Relaxed surfaces of Nb2BC (Cmcm)

Miller indices refer to the conventional cell with roughly a = 3.2 Å, b = 18.3 Å, c = 3.2 Å. A slab's termination, or an adsorbate's site, needn't be the most stable one. Unless it was free, the lattice is the bulk crystal's, which may come from another functional.

A (010) slab (2 B, 2 C and 4 Nb atoms), relaxed in r2SCAN with the first 4 atoms held:
8
Lattice="3.143 0 0 0 3.223 0 0 0 21.7344" pbc="T T F"
C 2.357 0 6.096
Nb 0.786 1.612 6.244
Nb 2.357 0 8.29
C 0.786 1.612 8.343
Nb 0.786 1.612 10.48
B 2.357 0 11.335
B 0.786 0 12.229
Nb 2.357 1.612 13.029

A (010) slab (2 B, 2 C and 4 Nb atoms), relaxed in r2SCAN with the first 4 atoms held:
8
Lattice="3.143 0 0 0 3.223 0 0 0 21.7344" pbc="T T F"
Nb 2.357 1.612 6.208
B 0.786 0 7.008
B 2.357 0 7.911
Nb 0.786 1.612 8.752
Nb 2.357 0 10.859
C 0.786 1.612 10.931
Nb 0.786 1.612 12.969
C 2.357 0 13.091

A (010) slab with CO added as an adsorbate (8 B, 9 C, 16 Nb and 1 O atoms), relaxed in r2SCAN with the first 16 atoms held:
34
Lattice="0 6.446 0 -6.286 -3.223 0 0 0 21.7344" pbc="T T F"
C -3.929 0 6.096
C -0.786 0 6.096
C -3.929 3.223 6.096
C -0.786 3.223 6.096
Nb -5.5 -1.612 6.244
Nb -5.5 1.612 6.244
Nb -2.357 1.612 6.244
Nb -2.357 4.835 6.244
C -5.5 -1.612 8.343
Nb -3.929 0 8.29
Nb -0.786 0 8.29
C -5.5 1.612 8.343
C -2.357 1.612 8.343
Nb -3.929 3.223 8.29
Nb -0.786 3.223 8.29
C -2.357 4.835 8.343
Nb -5.506 -1.606 10.479
Nb -5.506 1.606 10.479
Nb -2.348 1.643 10.465
Nb -2.348 4.803 10.465
B -3.949 0 11.226
B -0.773 0 11.261
B -3.933 3.223 11.316
B -0.783 3.223 11.294
B -2.375 0 12.109
B -5.541 0 12.243
B -5.513 3.223 12.223
B -2.358 3.223 12.253
Nb -3.917 -1.539 12.998
Nb -3.917 1.539 12.998
Nb -0.851 1.544 13.049
Nb -0.851 4.902 13.049
C -2.497 0 13.823
O -1.297 0 14.534
